Relaxed structures from a DFT study of Mg on Si's site in SiC (F-43m)

They can include metastable forms and reference structures, such as a clean host or a free molecule. Learned potentials proposed many of the starting structures, and made any amorphous part.

A periodic cell (C128MgSi127, net moment 2 μB), relaxed in DD-r2SCAN (15.3% exact exchange):
256
Lattice="-8.6887 8.6887 8.6887 8.6887 -8.6887 8.6887 8.6887 8.6887 -8.6887" pbc="T T T"
C 7.6 7.608 -7.596
Si 8.685 6.515 -6.516
Si 6.515 8.691 -6.513
C 5.429 7.602 -5.429
C 9.768 7.598 -5.43
C 5.429 11.946 -5.428
Si 13.031 4.344 -4.344
Si 6.516 6.515 -4.345
Si 10.846 6.503 -4.343
Si 4.344 8.688 -4.344
Si 8.687 8.688 -4.344
C 3.258 3.258 -3.257
C 7.599 3.255 -3.256
C 11.945 3.258 -3.258
C 5.43 5.429 -3.257
C 9.763 5.42 -3.258
C 3.259 7.602 -3.256
C 7.601 7.602 -3.258
C 5.429 9.775 -3.258
C 3.258 11.948 -3.257
Si 4.344 2.172 -2.171
Si 8.687 2.173 -2.171
Si 13.035 2.173 -2.174
Si 6.516 4.344 -2.171
Si 10.858 4.344 -2.173
Si 4.345 6.517 -2.172
Si 8.687 6.515 -2.173
Si 2.173 8.69 -2.168
Si 6.517 8.692 -2.174
Si 4.342 10.861 -2.172
Si 2.174 13.039 -2.169
C 3.256 1.086 -1.086
C 7.601 1.086 -1.082
C 16.289 1.086 -1.086
C 5.429 3.258 -1.082
C 9.774 3.258 -1.086
C 3.255 5.432 -1.087
C 7.601 5.431 -1.086
C 11.943 5.425 -1.083
C 5.429 7.607 -1.09
C 9.769 7.6 -1.083
C 3.259 9.775 -1.084
C 1.105 11.949 -1.068
C 5.429 11.946 -1.086
Si 13.035 0 0
Si 17.374 0 0.001
Si 2.158 2.167 -0.009
Si 6.515 2.172 0.001
Si 10.872 2.177 -0.009
Si 4.34 4.347 -0.004
Si 8.694 4.351 -0.004
Si 2.169 6.519 0
Si 6.521 6.529 -0.009
Si 4.344 8.691 0
Si 2.177 10.863 0.007
Si 0.002 13.036 0.001
Si 4.343 13.031 0.001
Si 2.17 15.204 0.001
C 3.255 -1.088 1.087
C 1.082 1.085 1.087
C 5.425 1.082 1.085
C 9.793 1.081 1.07
C 14.118 1.087 1.087
C -1.087 3.257 1.087
C 3.237 3.263 1.07
C 7.606 3.263 1.085
C 11.949 3.26 1.087
C 1.081 5.433 1.085
C 9.776 5.432 1.087
C 5.424 5.45 1.07
C 3.255 7.606 1.085
C 7.603 7.606 1.087
C 1.084 9.775 1.085
C 5.43 9.775 1.087
C 3.263 11.946 1.092
C 1.086 14.12 1.09
Si 6.492 -0.037 2.148
Si 4.306 2.149 2.148
Si 8.725 2.195 2.148
Si 6.539 4.382 2.148
Si 2.164 -0.007 2.173
Si 10.869 -0.003 2.172
Si -0.003 2.172 2.173
Si 13.033 2.173 2.173
Si -2.173 4.342 2.175
Si 2.161 4.348 2.172
Si 10.867 4.351 2.173
Si -0.005 6.52 2.172
Si 4.34 6.526 2.172
Si 8.694 6.524 2.173
Si 2.167 8.692 2.172
Si 6.516 8.69 2.173
Si -0.003 10.861 2.169
Si 4.345 10.861 2.175
Si 2.17 13.03 2.173
C 7.753 0.934 3.103
C 5.278 3.41 3.103
C 7.602 -3.26 3.259
C 5.42 -1.095 3.26
C 9.793 -1.106 3.254
C -1.087 1.087 3.261
C 3.248 1.077 3.26
C 11.947 1.086 3.259
C 1.084 3.259 3.259
C 9.782 3.267 3.26
C -1.087 5.431 3.259
C 7.611 5.439 3.26
C 3.237 5.45 3.254
C -3.257 7.605 3.258
C 1.079 7.608 3.258
C 5.429 7.604 3.259
C -1.089 9.776 3.257
C 3.256 9.775 3.259
C 7.6 9.775 3.261
C -3.258 11.945 3.257
C 1.083 11.945 3.258
C -1.09 14.117 3.258
C 3.253 14.114 3.259
Si 8.688 -4.345 4.345
Si 6.514 -2.174 4.345
Si 10.872 -2.184 4.35
Si -2.173 2.172 4.345
Si 2.169 2.171 4.345
Si 10.861 2.173 4.345
Si -4.346 4.345 4.345
Si -0.002 4.345 4.345
Si -2.174 6.518 4.344
Si 2.159 6.529 4.35
Si 6.516 6.518 4.345
Si -4.34 8.694 4.344
Si -0.005 8.693 4.345
Si 4.342 8.69 4.345
Si -2.173 10.861 4.344
Si 2.17 10.861 4.344
Si -4.341 13.029 4.345
Si -0.006 13.028 4.344
Si 4.322 -0.022 4.366
Si 8.718 -0.03 4.366
Mg 6.516 2.173 4.359
Si 4.313 4.375 4.366
Si 8.709 4.366 4.367
C 7.601 -5.43 5.43
C 5.428 -3.259 5.431
C 9.774 -3.26 5.432
C 3.227 -1.117 5.431
C 7.6 -1.09 5.433
C 1.084 1.085 5.431
C 9.777 1.088 5.433
C -1.087 3.257 5.43
C 3.253 3.257 5.433
C -3.259 5.431 5.431
C 1.083 5.431 5.432
C 5.431 5.434 5.433
C 9.804 5.461 5.431
C -5.421 7.613 5.431
C -1.088 7.604 5.432
C 3.256 7.604 5.432
C 7.603 7.603 5.431
C -3.257 9.778 5.432
C 1.084 9.775 5.432
C 5.43 9.774 5.43
C 5.317 0.974 5.512
C 7.713 3.37 5.512
Si 6.515 -4.344 6.517
Si 10.859 -4.346 6.517
Si 4.337 -2.175 6.52
Si 8.686 -2.174 6.52
Si 2.168 -0.006 6.52
Si 6.493 -0.006 6.52
Si 0 2.172 6.517
Si 4.337 2.15 6.52
Si 8.693 2.195 6.52
Si -2.175 4.341 6.514
Si 2.169 4.343 6.52
Si 6.538 4.35 6.52
Si -4.345 6.518 6.515
Si -0.003 6.516 6.517
Si 4.344 6.518 6.52
Si 8.694 6.519 6.52
Si -6.516 8.689 6.515
Si -2.174 8.689 6.517
Si 2.172 8.69 6.517
Si 6.516 8.688 6.517
C 5.43 -5.43 7.603
C 9.769 -5.43 7.599
C 7.601 -3.26 7.604
C 5.427 -1.106 7.62
C 9.773 -1.086 7.602
C -1.087 1.087 7.603
C 3.237 1.084 7.62
C 7.6 1.088 7.594
C 1.083 3.258 7.604
C 5.431 3.257 7.595
C -5.427 5.433 7.606
C -1.087 5.425 7.599
C 3.257 5.43 7.602
C 7.604 5.451 7.621
C -7.601 7.608 7.606
C -3.259 7.602 7.603
C 1.087 7.601 7.601
C 5.43 7.605 7.604
C 3.262 9.775 7.599
Si 6.515 -6.517 8.689
Si 4.345 -4.344 8.69
Si 8.685 -4.345 8.688
Si 2.172 -2.171 8.689
Si 6.514 -2.178 8.695
Si -0.001 0.002 8.69
Si 4.34 -0.003 8.689
Si 8.683 0.005 8.683
Si -2.173 2.172 8.689
Si 2.165 2.17 8.695
Si 6.515 2.172 8.68
Si -0.002 4.342 8.688
Si 4.348 4.34 8.683
Si -2.179 6.504 8.68
Si 2.173 6.514 8.688
Si 6.517 6.523 8.696
Si -4.352 8.682 8.684
Si 0.002 8.686 8.684
C 5.431 -3.264 9.781
C 3.256 -1.087 9.778
C 7.601 -1.085 9.774
C 1.08 1.087 9.781
C 5.429 1.086 9.772
C -1.088 3.258 9.776
C 3.258 3.258 9.774
C 7.601 3.258 9.772
C -3.261 5.427 9.775
C 1.087 5.427 9.773
C 5.429 5.43 9.774
C -1.082 7.583 9.758
C 3.261 7.6 9.773
Si 4.346 -2.171 10.861
Si 2.172 0.003 10.861
Si 6.515 0.002 10.858
Si -0.003 2.172 10.864
Si 4.345 2.172 10.858
Si -2.174 4.343 10.862
Si 2.175 4.341 10.86
Si 6.516 4.342 10.857
Si -4.352 6.509 10.862
Si 0.002 6.507 10.86
Si 4.347 6.513 10.86
C 3.262 -3.254 11.948
C 1.089 -1.081 11.948
C 3.259 1.088 11.947
C -3.258 3.258 11.949
C 1.086 3.258 11.948
C 3.263 5.425 11.947
Si 2.185 -2.158 13.035
Si 0 0 13.034
Si -2.173 2.172 13.034
Si 2.172 2.172 13.033
C 1.085 1.087 14.119
Si -0.004 2.171 15.203

A periodic cell (C128MgSi127, charge -1, net moment 1 μB), relaxed in DD-r2SCAN (15.3% exact exchange):
256
Lattice="-8.6887 8.6887 8.6887 8.6887 -8.6887 8.6887 8.6887 8.6887 -8.6887" pbc="T T T"
C 7.602 7.602 -7.602
Si 6.518 8.687 -6.519
C 5.432 7.6 -5.433
C 9.773 7.602 -5.43
Si 6.52 6.512 -4.348
C 3.257 3.259 -3.258
C 7.602 3.258 -3.258
C 11.946 3.259 -3.258
C 5.432 5.428 -3.26
C 9.773 5.43 -3.258
C 7.604 7.6 -3.26
C 5.447 9.771 -3.276
Si 4.34 2.171 -2.169
Si 2.171 4.345 -2.171
Si 6.518 4.341 -2.173
Si 10.861 4.343 -2.176
Si 4.345 6.51 -2.174
Si 8.69 6.513 -2.173
Si 6.521 8.687 -2.174
Si 4.37 10.888 -2.198
C 3.414 9.618 -1.243
C 3.255 1.086 -1.084
C 7.602 1.087 -1.086
C 11.944 1.088 -1.086
C 1.087 3.259 -1.083
C 5.429 3.259 -1.085
C 9.774 3.257 -1.087
C 14.117 3.257 -1.086
C 3.257 5.431 -1.086
C 7.606 5.426 -1.086
C 11.944 5.43 -1.086
C 5.447 7.585 -1.089
Si 8.691 0.004 0
Si 13.029 0.003 -0.001
Si 2.171 2.171 0.001
Si 6.515 2.171 0
Si 10.859 2.173 0
Si -0.001 4.346 0.001
Si 4.343 4.345 0
Si 8.691 4.341 0.001
Si 13.027 4.34 0
Si 2.17 6.52 0.002
Si 6.525 6.506 0.005
Si -0.012 8.682 0.028
Si 4.37 8.662 0.027
Mg 2.149 10.882 0.022
Si 6.512 10.862 0.002
Si 2.172 15.196 0
Si 0 17.373 0
C 3.258 -1.087 1.087
C 7.611 -1.076 1.086
C 11.945 -1.086 1.087
C 1.086 1.085 1.086
C 5.428 1.086 1.085
C 9.776 1.089 1.087
C 14.118 1.086 1.087
C -1.087 3.258 1.086
C 3.254 3.259 1.084
C 7.602 3.258 1.087
C 11.943 3.256 1.087
C 1.084 5.432 1.088
C 5.429 5.429 1.087
C 9.774 5.43 1.087
C 3.256 7.598 1.094
C 7.603 7.603 1.087
C 5.434 9.776 1.094
C -1.082 11.943 1.083
C 1.088 14.114 1.083
C 0.987 9.653 1.185
C 3.379 12.045 1.185
Si 4.348 -2.172 2.176
Si 8.688 -2.17 2.172
Si 2.172 -0.004 2.172
Si 6.516 0.001 2.172
Si 10.86 0 2.173
Si 0.002 2.172 2.169
Si 4.339 2.172 2.169
Si 8.688 2.173 2.175
Si 13.031 2.172 2.173
Si 2.17 4.346 2.172
Si 6.513 4.344 2.173
Si 10.859 4.344 2.175
Si -0.006 6.517 2.178
Si 4.341 6.516 2.177
Si 8.688 6.519 2.173
Si -2.174 8.684 2.176
Si 2.143 8.682 2.184
Si 6.516 8.691 2.177
Si 0.001 10.831 2.17
Si 4.349 10.889 2.184
Si -2.164 13.026 2.166
Si 2.201 13.031 2.17
Si 0.006 15.196 2.166
C 5.419 3.257 3.249
C 7.607 -3.255 3.262
C 3.26 -3.238 3.279
C 5.432 -1.081 3.262
C 9.773 -1.086 3.258
C -1.082 1.086 3.254
C 3.256 1.085 3.258
C 7.599 1.087 3.256
C 11.946 1.086 3.259
C 1.085 3.258 3.258
C 9.773 3.259 3.26
C -1.091 5.425 3.262
C 3.256 5.427 3.261
C 7.598 5.434 3.254
C 1.084 7.575 3.287
C 5.429 7.603 3.259
C -1.108 9.772 3.279
C 3.258 9.774 3.259
C -3.259 11.947 3.258
C 1.088 11.943 3.253
C -1.085 14.117 3.256
Si 4.348 -4.341 4.346
Si 8.688 -4.345 4.347
Si 6.516 -2.17 4.347
Si 10.855 -2.182 4.335
Si 0.002 -0.002 4.342
Si 4.344 0.001 4.347
Si 8.683 0.002 4.344
Si 13.034 -0.002 4.339
Si -2.163 2.177 4.335
Si 2.172 2.172 4.345
Si 6.504 2.175 4.336
Si 10.859 2.173 4.349
Si -0.001 4.344 4.347
Si 4.342 4.344 4.344
Si 8.682 4.35 4.345
Si -2.175 6.516 4.347
Si 6.513 6.519 4.344
Si -4.347 8.688 4.347
Si -0.005 8.684 4.345
Si 4.339 8.693 4.341
Si 2.172 10.86 4.336
Si 0.006 13.026 4.335
Si 2.174 -2.167 4.35
Si 2.168 6.508 4.356
Si -2.179 10.857 4.35
C 7.611 -5.431 5.441
C 5.432 -3.255 5.436
C 9.773 -3.259 5.431
C 3.256 -1.079 5.438
C 7.601 -1.085 5.432
C 11.949 -1.104 5.413
C 1.084 1.086 5.431
C 5.427 1.086 5.43
C 9.766 1.088 5.426
C -1.086 3.259 5.431
C 3.257 3.257 5.432
C 7.574 3.259 5.403
C 11.944 3.266 5.426
C -3.26 5.431 5.432
C 1.086 5.421 5.441
C 5.424 5.433 5.428
C 9.773 5.458 5.403
C -5.431 7.604 5.43
C -1.09 7.6 5.436
C 3.257 7.602 5.433
C 7.598 7.608 5.428
C -3.266 9.776 5.438
C 1.084 9.774 5.43
C 5.43 9.775 5.433
Si 8.691 -6.517 6.521
Si 6.516 -4.345 6.518
Si 4.344 -2.17 6.518
Si 8.683 -2.173 6.519
Si 2.172 0.003 6.52
Si 6.519 0.005 6.522
Si 10.833 -0.026 6.491
Si -0.002 2.172 6.517
Si 4.346 2.173 6.518
Si 8.676 2.2 6.511
Si -2.172 4.349 6.519
Si 2.172 4.34 6.521
Si 6.515 4.348 6.512
Si 10.832 4.355 6.511
Si -4.35 6.513 6.522
Si -0.001 6.515 6.518
Si 4.342 6.519 6.517
Si 8.684 6.517 6.512
Si -6.518 8.685 6.518
Si -2.176 8.688 6.518
Si 2.17 8.69 6.514
Si 6.513 8.69 6.517
Si 0 10.86 6.513
Si 4.342 10.861 6.514
C 9.675 3.357 7.481
C 7.602 -7.603 7.604
C 7.599 -3.261 7.604
C 1.084 -1.086 7.603
C 5.427 -1.087 7.603
C 9.766 -1.091 7.604
C -1.087 1.086 7.603
C 3.257 1.088 7.605
C 7.601 1.085 7.602
C -3.254 3.266 7.605
C 1.084 3.256 7.606
C 5.43 3.259 7.602
C -5.43 5.43 7.602
C -1.084 5.433 7.604
C 3.258 5.43 7.604
C 7.581 5.451 7.601
C -3.258 7.604 7.603
C 1.086 7.604 7.603
C 5.423 7.609 7.604
C 9.773 7.602 7.602
Si 6.515 -6.517 8.688
Si 2.172 -2.172 8.689
Si 6.504 -2.181 8.692
Si -0.002 0 8.689
Si 4.346 0.001 8.69
Si 2.172 2.173 8.69
Si 6.525 2.171 8.688
Si -0.003 4.344 8.69
Si 4.347 4.343 8.688
Si 8.69 4.342 8.659
Si -4.339 4.355 8.717
Si -2.164 6.527 8.692
Si 2.171 6.516 8.688
Si 6.51 6.522 8.686
Si -4.347 8.685 8.69
C 5.419 -3.268 9.774
C 3.257 -1.085 9.774
C 7.574 -1.114 9.776
C 1.084 1.089 9.773
C 5.43 1.085 9.776
C -1.088 3.259 9.776
C 3.258 3.257 9.774
C 1.085 5.43 9.775
C 5.43 5.43 9.775
C -3.232 5.458 9.776
Si 6.513 -4.344 10.861
Si 4.342 -2.173 10.861
Si 2.172 0.004 10.857
Si -0.003 2.173 10.861
Si 4.347 2.171 10.86
Si -2.174 4.35 10.867
Si 2.171 4.341 10.858
Si 4.345 6.513 10.858
C 5.429 -5.43 11.946
C 3.256 -3.256 11.944
C 1.086 -1.076 11.938
C 3.258 1.087 11.947
C 1.085 3.258 11.947
C 3.257 5.426 11.943
C 5.424 -1.089 11.95
C -1.084 1.087 11.95
C -3.232 3.259 11.975
Si 4.341 -4.34 13.033
Si 2.168 -2.161 13.025
Si -0.001 0.001 13.032
Si -2.164 2.175 13.044
Si 2.171 2.171 13.033
Si 4.345 4.341 13.03
C 1.086 1.086 14.121

A periodic cell (C128MgSi127, charge -2), relaxed in DD-r2SCAN (15.3% exact exchange):
256
Lattice="-8.6887 8.6887 8.6887 8.6887 -8.6887 8.6887 8.6887 8.6887 -8.6887" pbc="T T T"
C 7.601 7.603 -7.602
Si 6.519 8.687 -6.518
Si 6.519 6.512 -4.348
Si 4.348 8.684 -4.342
Si 4.337 13.026 -4.335
C 3.256 3.259 -3.257
C 7.601 3.258 -3.257
C 11.947 3.259 -3.259
C 5.433 5.425 -3.262
C 9.774 5.431 -3.257
C 7.607 7.599 -3.262
C 5.456 9.774 -3.284
C 3.257 11.946 -3.257
Si 4.339 2.172 -2.168
Si 2.172 4.349 -2.171
Si 6.519 4.343 -2.173
Si 10.861 4.343 -2.176
Si 4.348 6.518 -2.176
Si 8.689 6.513 -2.173
Si 2.201 8.689 -2.171
Si 6.514 8.684 -2.176
Si 4.343 10.831 -2.171
C 3.367 9.664 -1.196
C 3.255 1.085 -1.083
C 7.602 1.087 -1.086
C 11.943 1.088 -1.086
C 1.087 3.259 -1.083
C 5.429 3.258 -1.085
C 9.776 3.256 -1.086
C 14.117 3.257 -1.086
C 3.258 5.431 -1.086
C 7.611 5.421 -1.085
C 11.945 5.43 -1.086
C 1.085 7.603 -1.085
C 5.456 7.576 -1.086
C 7.601 9.774 -1.087
C 5.428 11.946 -1.085
C 3.257 14.118 -1.085
Si 8.691 0.004 0.001
Si 13.028 0.004 0
Si 2.171 2.172 0.001
Si 6.515 2.172 0.001
Si 10.86 2.172 0.001
Si 0 4.349 0.002
Si 4.342 4.349 -0.001
Si 8.691 4.34 0
Si 13.028 4.34 0.001
Si 2.171 6.529 0
Si 6.523 6.509 -0.003
Si -0.001 8.689 0.03
Si 4.342 8.689 -0.029
Si 8.683 8.69 -0.001
Mg 2.171 10.861 0
Si 6.503 10.861 0
Si 4.343 13.032 0.03
Si 2.171 15.192 0
Si 0 17.373 -0.001
C 3.258 -1.087 1.087
C 7.611 -1.077 1.086
C 11.945 -1.086 1.087
C 1.087 1.085 1.084
C 5.429 1.086 1.086
C 9.776 1.088 1.087
C 14.117 1.087 1.087
C -1.087 3.259 1.086
C 3.255 3.259 1.084
C 7.602 3.257 1.087
C 11.943 3.256 1.087
C 1.084 5.431 1.087
C 5.43 5.429 1.086
C 9.774 5.43 1.087
C 3.257 7.603 1.086
C 7.602 7.602 1.086
C 5.428 9.775 1.086
C -1.086 11.946 1.086
C 1.085 14.118 1.086
C 0.975 9.664 1.197
C 3.367 12.057 1.197
Si 4.348 -2.174 2.177
Si 8.689 -2.169 2.174
Si 2.172 -0.005 2.172
Si 6.519 0.001 2.174
Si 10.861 0.001 2.177
Si 0.003 2.172 2.169
Si 4.339 2.172 2.169
Si 8.689 2.173 2.177
Si 13.031 2.171 2.177
Si 2.17 4.349 2.172
Si 6.512 4.346 2.171
Si 10.859 4.343 2.177
Si -0.006 6.518 2.177
Si 4.337 6.525 2.166
Si 8.686 6.52 2.171
Si -2.172 8.684 2.177
Si 2.141 8.689 2.172
Si 6.507 8.695 2.166
Si -0.001 10.831 2.172
Si 4.343 10.89 2.172
Si -2.165 13.026 2.166
Si 2.201 13.032 2.172
Si 0.005 15.196 2.166
C -1.078 1.087 3.25
C 5.42 3.257 3.25
C 7.607 -3.255 3.263
C 3.257 -3.232 3.285
C 1.085 -1.085 3.259
C 5.433 -1.081 3.263
C 9.774 -1.087 3.258
C 14.122 -1.09 3.253
C 3.256 1.086 3.258
C 7.601 1.086 3.258
C 11.947 1.085 3.26
C -3.259 3.258 3.258
C 1.086 3.259 3.258
C 9.773 3.259 3.26
C -1.091 5.425 3.263
C 3.257 5.429 3.259
C 7.598 5.434 3.253
C 1.085 7.576 3.285
C 5.427 7.604 3.257
C -1.114 9.774 3.285
C 3.257 9.775 3.258
C -3.26 11.946 3.259
C 1.085 11.946 3.258
C -1.085 14.117 3.257
Si 4.348 -4.34 4.343
Si 8.689 -4.343 4.348
Si 6.519 -2.168 4.349
Si 10.863 -2.18 4.337
Si 0 -0.002 4.341
Si 4.345 0.001 4.348
Si -2.166 2.168 4.337
Si 2.171 2.172 4.345
Si 6.508 2.176 4.337
Si -0.003 4.343 4.348
Si 4.342 4.346 4.341
Si 8.683 4.349 4.346
Si -2.178 6.512 4.349
Si 6.511 6.52 4.341
Si -4.347 8.687 4.348
Si -0.006 8.684 4.343
Si 4.337 8.695 4.336
Si 2.171 10.861 4.332
Si 0.005 13.026 4.336
Si 2.175 -2.165 4.352
Si 8.694 0.006 4.353
Si 10.86 2.172 4.358
Si 2.167 6.509 4.352
Si -2.181 10.857 4.352
C 7.611 -5.431 5.44
C 5.433 -3.255 5.436
C 9.774 -3.259 5.431
C 3.256 -1.077 5.44
C 7.603 -1.084 5.433
C 11.946 -1.113 5.404
C 1.084 1.087 5.431
C 5.428 1.086 5.431
C 9.774 1.086 5.432
C -1.086 3.258 5.431
C 3.257 3.257 5.431
C 7.575 3.258 5.404
C -3.261 5.428 5.433
C 1.086 5.421 5.44
C 5.424 5.434 5.427
C 9.773 5.457 5.404
C -5.432 7.603 5.431
C -1.091 7.599 5.436
C 3.257 7.602 5.432
C 7.598 7.608 5.427
C -3.269 9.775 5.44
C 1.084 9.774 5.43
C 5.43 9.775 5.432
Si 8.691 -6.516 6.521
Si 6.519 -4.343 6.519
Si 4.345 -2.169 6.519
Si 8.694 -2.164 6.523
Si 2.171 0.004 6.521
Si 6.524 0.006 6.523
Si -0.006 2.171 6.518
Si 4.348 2.173 6.518
Si 8.688 2.202 6.518
Si -2.182 4.338 6.523
Si 2.171 4.34 6.521
Si 6.517 4.349 6.512
Si 10.83 4.344 6.518
Si -4.352 6.508 6.523
Si -0.003 6.513 6.519
Si 4.342 6.52 6.515
Si 8.683 6.515 6.512
Si -6.519 8.684 6.518
Si -2.177 8.687 6.519
Si 2.17 8.69 6.513
Si 6.512 8.69 6.515
Si 0 10.86 6.513
Si 4.342 10.862 6.513
C 9.663 3.368 7.493
C 7.602 -7.603 7.604
C 7.601 -3.259 7.603
C 1.084 -1.086 7.604
C 5.428 -1.087 7.603
C 3.258 1.088 7.605
C 7.602 1.086 7.603
C 1.084 3.256 7.605
C 5.43 3.259 7.602
C -1.086 5.431 7.603
C 3.257 5.43 7.604
C 7.575 5.457 7.603
C -3.259 7.603 7.603
C 1.086 7.603 7.603
C 5.42 7.612 7.604
C 9.773 7.602 7.602
Si 6.515 -6.517 8.689
Si 2.171 -2.172 8.689
Si 6.508 -2.18 8.693
Si 4.348 0.001 8.69
Si 2.171 2.172 8.689
Si 6.528 2.172 8.689
Si -0.006 4.343 8.69
Si 4.348 4.343 8.688
Si 8.688 4.344 8.659
Si -2.166 6.524 8.693
Si 2.171 6.516 8.689
Si 6.508 6.524 8.685
Si -4.347 8.684 8.69
C 5.42 -3.268 9.774
C 3.257 -1.086 9.774
C 7.575 -1.113 9.776
C 1.084 1.088 9.773
C 5.43 1.085 9.776
C -1.088 3.259 9.776
C 3.258 3.256 9.773
C 1.084 5.43 9.774
C 5.428 5.431 9.775
C -3.233 5.457 9.776
Si 6.512 -4.346 10.863
Si 4.342 -2.176 10.863
Si 2.171 0.004 10.857
Si -0.006 2.173 10.86
Si 4.348 2.171 10.86
Si -2.175 4.349 10.866
Si 2.171 4.34 10.857
Si 4.345 6.513 10.86
C 3.257 -3.258 11.947
C 1.086 -1.077 11.938
C -1.086 1.086 11.948
C 3.257 1.087 11.947
C 1.084 3.257 11.947
C 3.256 5.421 11.938
C 5.424 -1.09 11.951
C -3.233 3.258 11.974
Si 2.167 -2.165 13.026
Si -0.003 0.001 13.03
Si -2.166 2.176 13.041
Si 2.171 2.172 13.033
Si 4.345 4.343 13.03
C 1.086 1.086 14.12
